Relaxed structures from a DFT study of Al substituting for Ni at the (011) twin boundary in MnP-type NiSi

They can include metastable forms and reference structures, such as a clean host or a free molecule. Learned potentials proposed many of the starting structures, and made any amorphous part.

A bicrystal and its third vector (1 Al, 79 Ni and 80 Si atoms), relaxed in r2SCAN:
160
Lattice="5.111 6.4961 0.0018 -5.111 6.4961 -0.0018 0.0102 0 28.8401" pbc="T T T"
Ni 1.278 2.067 0
Ni -1.278 2.714 -0.001
Ni -1.278 5.315 0
Ni 3.833 5.315 -0.002
Ni -3.833 5.96 -0.002
Ni 1.278 5.96 0
Ni 1.278 8.562 0
Ni -1.278 9.21 -0.003
Si -0.4 0.743 0.949
Si -0.4 7.24 0.949
Si 0.401 3.992 0.951
Si 0.4 10.488 0.951
Si -2.847 5.521 1.959
Si 2.264 5.522 1.961
Si -2.267 8.77 1.957
Si 2.846 8.768 1.96
Ni -1.219 4.192 2.683
Ni -3.893 7.444 2.688
Ni 1.218 7.444 2.69
Ni -1.22 10.689 2.684
Ni 1.314 3.646 3.073
Ni -1.317 6.892 3.068
Ni 3.796 6.891 3.07
Ni 1.315 10.14 3.071
Si -0.348 2.325 3.842
Si 0.344 5.575 3.841
Si -0.349 8.822 3.841
Si 0.347 12.07 3.841
Si -2.187 3.977 4.787
Si 2.924 3.977 4.791
Si -2.921 7.227 4.789
Si 2.191 7.225 4.79
Ni 1.241 2.678 5.587
Ni -1.242 5.928 5.587
Ni 3.872 5.927 5.585
Ni 1.241 9.174 5.583
Ni -1.315 2.094 5.929
Ni -3.793 5.342 5.923
Ni 1.316 5.34 5.921
Ni -1.315 8.591 5.929
Si 0.365 0.793 6.709
Si -0.367 4.044 6.704
Si 0.364 7.289 6.705
Si -0.363 10.539 6.703
Si -2.195 5.693 7.669
Si 2.917 5.687 7.664
Si -2.912 8.936 7.666
Si 2.199 8.937 7.661
Ni 1.237 4.385 8.427
Ni 3.873 7.635 8.444
Ni 1.24 10.882 8.435
Ni -1.236 7.637 8.45
Ni -1.319 3.809 8.792
Ni -3.794 7.057 8.799
Ni 1.319 7.052 8.79
Ni -1.312 10.304 8.789
Si 0.364 2.51 9.589
Si -0.353 5.751 9.574
Si 0.382 9.004 9.577
Si -0.35 12.249 9.576
Si 2.175 4.148 10.519
Si -2.928 4.172 10.532
Si -2.212 7.401 10.538
Si 2.887 7.408 10.524
Ni -1.252 2.857 11.301
Ni 1.24 6.084 11.342
Ni -1.232 9.341 11.257
Ni -3.873 6.106 11.372
Ni 3.76 5.498 11.636
Ni 1.322 2.296 11.722
Ni -1.331 5.519 11.653
Ni 1.331 8.791 11.699
Si -0.406 0.957 12.324
Si 0.293 4.222 12.45
Si -0.305 7.45 12.428
Si 0.272 10.7 12.452
Si -2.042 9.121 13.35
Si -2.902 5.643 13.426
Si 2.968 9.007 13.443
Si 2.188 5.795 13.462
Ni 1.287 3.753 14.42
Ni -1.242 4.456 14.4
Ni -1.332 7.128 14.405
Ni 3.907 7.128 14.434
Al -3.824 7.741 14.42
Ni 1.287 7.678 14.42
Ni 1.287 10.242 14.421
Ni -1.295 10.952 14.435
Si 0.387 5.795 15.378
Si -0.394 9.008 15.396
Si 0.365 12.139 15.413
Si -0.495 2.626 15.487
Si -2.807 4.205 16.387
Si 2.282 4.223 16.39
Si 2.88 7.45 16.411
Si -2.129 7.454 16.514
Ni 1.253 2.297 17.118
Ni 1.244 8.793 17.14
Ni -1.185 5.499 17.204
Ni 3.906 5.519 17.188
Ni -3.774 6.106 17.465
Ni 1.335 6.084 17.498
Ni -1.285 9.353 17.536
Ni -1.304 2.845 17.581
Si -0.324 0.906 18.299
Si 0.4 4.149 18.322
Si -0.311 7.409 18.315
Si 0.392 10.669 18.307
Si -2.9 9.006 19.25
Si -2.186 5.753 19.262
Si 2.929 5.751 19.266
Si 2.193 9.004 19.263
Ni -1.224 3.808 20.048
Ni -3.853 7.058 20.038
Ni -1.217 10.306 20.045
Ni 1.256 7.053 20.051
Ni 1.338 4.385 20.413
Ni -1.298 7.636 20.395
Ni 3.811 7.637 20.389
Ni 1.335 10.882 20.405
Si 0.376 2.44 21.173
Si -0.342 5.688 21.175
Si 0.376 8.938 21.179
Si -0.341 12.189 21.168
Si -2.172 4.043 22.134
Si 2.942 4.044 22.135
Si -2.9 7.289 22.13
Si 2.211 7.289 22.136
Ni -1.22 2.096 22.908
Ni -3.853 5.342 22.914
Ni 1.26 5.341 22.92
Ni -1.221 8.591 22.908
Ni 1.334 2.678 23.254
Ni -1.297 5.927 23.254
Ni 3.817 5.928 23.253
Ni 1.334 9.174 23.258
Si 0.386 0.731 24.05
Si -0.348 3.977 24.048
Si 0.385 7.225 24.051
Si -0.348 10.474 24.05
Si -2.882 5.573 24.998
Si 2.231 5.574 25
Si -2.187 8.821 24.995
Si 2.925 8.822 24.998
Ni 1.261 3.646 25.768
Ni -1.22 6.891 25.77
Ni 3.892 6.892 25.771
Ni 1.261 10.14 25.77
Ni -3.754 7.444 26.15
Ni -1.315 4.193 26.153
Ni 1.358 7.444 26.151
Ni -1.316 10.689 26.154
Si -0.269 2.274 26.88
Si 0.312 5.522 26.88
Si -0.27 8.768 26.879
Si 0.313 12.018 26.88
Si -2.935 3.992 27.888
Si 2.175 3.992 27.89
Si -2.136 7.239 27.888
Si 2.975 7.239 27.89

A bicrystal and its third vector (80 Ni and 80 Si atoms), relaxed in r2SCAN:
160
Lattice="5.111 6.4961 0 -5.111 6.4961 0 0 0 28.7286" pbc="T T T"
Ni 1.278 2.08 0
Ni -1.278 2.728 0
Ni -1.278 5.328 0
Ni 3.833 5.328 0
Ni -3.833 5.976 0
Ni 1.278 5.976 0
Ni 1.278 8.576 0
Ni -1.278 9.224 0
Si -0.401 0.757 0.95
Si 0.401 4.005 0.95
Si -0.401 7.253 0.95
Si 0.401 10.501 0.95
Si -2.845 5.534 1.96
Si 2.266 5.534 1.96
Si -2.266 8.783 1.96
Si 2.845 8.783 1.96
Ni -1.218 4.206 2.685
Ni -3.893 7.454 2.685
Ni 1.218 7.454 2.685
Ni -1.218 10.702 2.685
Ni 1.315 3.658 3.069
Ni -1.315 6.906 3.069
Ni 3.796 6.906 3.069
Ni 1.315 10.154 3.069
Si -0.347 2.339 3.841
Si 0.347 5.587 3.841
Si -0.347 8.835 3.841
Si 0.347 12.083 3.841
Si -2.188 3.99 4.787
Si 2.923 3.99 4.787
Si -2.923 7.239 4.787
Si 2.188 7.239 4.787
Ni 1.241 2.692 5.585
Ni -1.241 5.94 5.585
Ni 3.87 5.94 5.585
Ni 1.241 9.188 5.585
Ni -1.317 2.107 5.925
Ni -3.794 5.355 5.925
Ni 1.317 5.355 5.925
Ni -1.317 8.603 5.925
Si 0.362 0.806 6.699
Si -0.362 4.054 6.699
Si 0.362 7.302 6.699
Si -0.362 10.55 6.699
Si -2.193 5.69 7.665
Si 2.918 5.69 7.665
Si -2.918 8.938 7.665
Si 2.193 8.938 7.665
Ni 1.239 4.389 8.439
Ni -1.239 7.637 8.439
Ni 3.873 7.637 8.439
Ni 1.239 10.886 8.439
Ni -1.315 3.804 8.78
Ni -3.796 7.053 8.78
Ni 1.315 7.053 8.78
Ni -1.315 10.301 8.78
Si 0.367 2.506 9.577
Si -0.367 5.754 9.577
Si 0.367 9.002 9.577
Si -0.367 12.25 9.577
Si -2.902 4.158 10.523
Si 2.209 4.158 10.523
Si -2.209 7.406 10.523
Si 2.902 7.406 10.523
Ni -1.24 2.838 11.296
Ni -3.871 6.087 11.296
Ni 1.24 6.087 11.296
Ni -1.24 9.335 11.296
Ni 1.337 2.29 11.68
Ni -1.337 5.538 11.68
Ni 3.774 5.538 11.68
Ni 1.337 8.786 11.68
Si -0.289 0.962 12.405
Si 0.289 4.21 12.405
Si -0.289 7.458 12.405
Si 0.289 10.706 12.405
Si -2.956 5.739 13.415
Si 2.155 5.739 13.415
Si -2.155 8.987 13.415
Si 2.956 8.987 13.415
Ni 1.278 3.768 14.364
Ni -1.278 4.416 14.364
Ni -1.278 7.016 14.364
Ni 3.833 7.016 14.364
Ni -3.833 7.664 14.364
Ni 1.278 7.664 14.364
Ni 1.278 10.264 14.364
Ni -1.278 10.912 14.364
Si -0.401 2.491 15.314
Si 0.401 5.739 15.314
Si -0.401 8.987 15.314
Si 0.401 12.235 15.314
Si -2.845 4.21 16.324
Si 2.266 4.21 16.324
Si -2.266 7.458 16.324
Si 2.845 7.458 16.324
Ni 1.218 2.29 17.049
Ni -1.218 5.538 17.049
Ni 3.893 5.538 17.049
Ni 1.218 8.786 17.049
Ni -1.315 2.838 17.433
Ni -3.796 6.087 17.433
Ni 1.315 6.087 17.433
Ni -1.315 9.335 17.433
Si -0.347 0.909 18.205
Si 0.347 4.158 18.205
Si -0.347 7.406 18.205
Si 0.347 10.654 18.205
Si -2.188 5.754 19.152
Si 2.923 5.754 19.152
Si -2.923 9.002 19.152
Si 2.188 9.002 19.152
Ni -1.241 3.804 19.949
Ni -3.87 7.053 19.949
Ni 1.241 7.053 19.949
Ni -1.241 10.301 19.949
Ni 1.317 4.389 20.29
Ni -1.317 7.637 20.29
Ni 3.794 7.637 20.29
Ni 1.317 10.886 20.29
Si 0.362 2.442 21.063
Si -0.362 5.69 21.063
Si 0.362 8.938 21.063
Si -0.362 12.186 21.063
Si -2.193 4.054 22.03
Si 2.918 4.054 22.03
Si -2.918 7.302 22.03
Si 2.193 7.302 22.03
Ni -1.239 2.107 22.803
Ni -3.873 5.355 22.803
Ni 1.239 5.355 22.803
Ni -1.239 8.603 22.803
Ni 1.315 2.692 23.144
Ni -1.315 5.94 23.144
Ni 3.796 5.94 23.144
Ni 1.315 9.188 23.144
Si 0.367 0.742 23.941
Si -0.367 3.99 23.941
Si 0.367 7.239 23.941
Si -0.367 10.487 23.941
Si -2.902 5.587 24.888
Si 2.209 5.587 24.888
Si -2.209 8.835 24.888
Si 2.902 8.835 24.888
Ni 1.24 3.658 25.66
Ni -1.24 6.906 25.66
Ni 3.871 6.906 25.66
Ni 1.24 10.154 25.66
Ni -1.337 4.206 26.044
Ni -3.774 7.454 26.044
Ni 1.337 7.454 26.044
Ni -1.337 10.702 26.044
Si -0.289 2.286 26.769
Si 0.289 5.534 26.769
Si -0.289 8.783 26.769
Si 0.289 12.031 26.769
Si -2.956 4.005 27.779
Si 2.155 4.005 27.779
Si -2.155 7.253 27.779
Si 2.956 7.253 27.779

A bicrystal and its third vector (1 Al, 39 Ni and 40 Si atoms), relaxed in r2SCAN:
80
Lattice="5.111 0 0.0027 0 6.4961 0.0007 0.0152 0.0032 28.9508" pbc="T T T"
Ni 1.279 2.072 0.001
Ni 3.834 2.716 0.001
Ni 3.834 5.32 0.002
Ni 1.279 5.962 0.001
Si 4.714 0.747 0.953
Si 0.401 3.996 0.953
Si 2.848 2.277 1.962
Si 2.262 5.526 1.963
Ni 1.22 0.954 2.695
Ni 3.892 4.199 2.691
Ni 3.796 0.399 3.072
Ni 1.316 3.649 3.074
Si 4.762 2.33 3.846
Si 0.348 5.578 3.845
Si 2.192 0.732 4.795
Si 2.925 3.981 4.794
Ni 1.242 2.681 5.585
Ni 3.873 5.931 5.591
Ni 3.798 2.099 5.935
Ni 1.318 5.344 5.926
Si 0.366 0.798 6.713
Si 4.747 4.046 6.714
Si 2.203 2.453 7.664
Si 2.918 5.7 7.672
Ni 1.239 4.396 8.434
Ni 3.875 1.15 8.457
Ni 1.321 0.572 8.804
Ni 3.795 3.819 8.806
Si 0.381 2.522 9.586
Si 4.771 5.76 9.576
Si 2.885 0.91 10.54
Si 2.158 4.163 10.535
Ni 3.87 2.857 11.278
Ni 1.237 6.104 11.41
Ni 3.77 5.489 11.621
Ni 1.318 2.299 11.728
Si 4.698 0.951 12.358
Si 0.279 4.218 12.491
Si 3.078 2.644 13.388
Si 2.238 5.689 13.459
Ni 3.848 0.711 14.477
Al 1.292 1.263 14.476
Ni 1.293 3.747 14.477
Ni 3.849 4.478 14.476
Si 0.348 5.69 15.494
Si 4.619 2.644 15.566
Si 2.309 4.22 16.462
Si 3.001 0.952 16.597
Ni 1.269 2.302 17.223
Ni 3.929 5.49 17.333
Ni 1.35 6.106 17.543
Ni 3.828 2.858 17.676
Si 4.815 0.912 18.414
Si 0.429 4.165 18.418
Si 2.207 2.524 19.367
Si 2.927 5.763 19.378
Ni 3.904 3.822 20.147
Ni 1.267 0.574 20.15
Ni 3.824 1.152 20.496
Ni 1.348 4.398 20.52
Si 0.385 2.456 21.289
Si 4.781 5.703 21.281
Si 2.221 0.801 22.241
Si 2.952 4.05 22.239
Ni 3.901 2.103 23.019
Ni 1.27 5.348 23.027
Ni 1.346 2.685 23.368
Ni 3.826 5.935 23.362
Si 0.396 0.736 24.158
Si 4.774 3.985 24.159
Si 2.937 2.335 25.107
Si 2.241 5.583 25.109
Ni 3.903 0.404 25.881
Ni 1.272 3.654 25.879
Ni 1.368 0.959 26.258
Ni 3.807 4.204 26.262
Si 4.851 2.283 26.991
Si 0.326 5.531 26.99
Si 2.986 0.753 28
Si 2.188 4.003 28

A bicrystal and its third vector (40 Ni and 40 Si atoms), relaxed in r2SCAN:
80
Lattice="5.111 0 0 0 6.4961 0 0 0 28.7322" pbc="T T T"
Ni 1.278 2.085 0
Ni 3.833 2.731 0
Ni 3.833 5.333 0
Ni 1.278 5.979 0
Si 4.71 0.761 0.949
Si 0.401 4.009 0.949
Si 2.845 2.29 1.96
Si 2.266 5.538 1.96
Ni 1.218 0.961 2.686
Ni 3.893 4.209 2.686
Ni 3.796 0.413 3.069
Ni 1.315 3.661 3.069
Si 4.764 2.342 3.842
Si 0.347 5.59 3.842
Si 2.189 0.744 4.788
Si 2.922 3.992 4.788
Ni 1.241 2.693 5.586
Ni 3.87 5.941 5.586
Ni 3.794 2.108 5.926
Ni 1.317 5.356 5.926
Si 0.362 0.807 6.699
Si 4.749 4.055 6.699
Si 2.194 2.441 7.667
Si 2.917 5.689 7.667
Ni 3.873 1.14 8.44
Ni 1.239 4.388 8.44
Ni 1.315 0.555 8.78
Ni 3.796 3.803 8.78
Si 0.367 2.504 9.578
Si 4.744 5.752 9.578
Si 2.902 0.906 10.525
Si 2.209 4.154 10.525
Ni 3.871 2.835 11.297
Ni 1.24 6.083 11.297
Ni 1.337 2.287 11.68
Ni 3.774 5.535 11.68
Si 4.822 0.958 12.406
Si 0.289 4.206 12.406
Si 2.956 2.487 13.417
Si 2.155 5.735 13.417
Ni 3.833 0.517 14.366
Ni 1.278 1.164 14.366
Ni 1.278 3.765 14.366
Ni 3.833 4.412 14.366
Si 4.71 2.487 15.315
Si 0.401 5.735 15.315
Si 2.845 0.958 16.326
Si 2.266 4.206 16.326
Ni 1.218 2.287 17.052
Ni 3.893 5.535 17.052
Ni 3.796 2.835 17.435
Ni 1.315 6.083 17.435
Si 4.764 0.906 18.208
Si 0.347 4.154 18.208
Si 2.189 2.504 19.155
Si 2.922 5.752 19.155
Ni 1.241 0.555 19.953
Ni 3.87 3.803 19.953
Ni 3.794 1.14 20.292
Ni 1.317 4.388 20.292
Si 0.362 2.441 21.065
Si 4.749 5.689 21.065
Si 2.194 0.807 22.033
Si 2.917 4.055 22.033
Ni 3.873 2.108 22.806
Ni 1.239 5.356 22.806
Ni 1.315 2.693 23.146
Ni 3.796 5.941 23.146
Si 0.367 0.744 23.944
Si 4.744 3.992 23.944
Si 2.902 2.342 24.891
Si 2.209 5.59 24.891
Ni 3.871 0.413 25.664
Ni 1.24 3.661 25.664
Ni 1.337 0.961 26.046
Ni 3.774 4.209 26.046
Si 4.822 2.29 26.772
Si 0.289 5.538 26.772
Si 2.956 0.761 27.783
Si 2.155 4.009 27.783
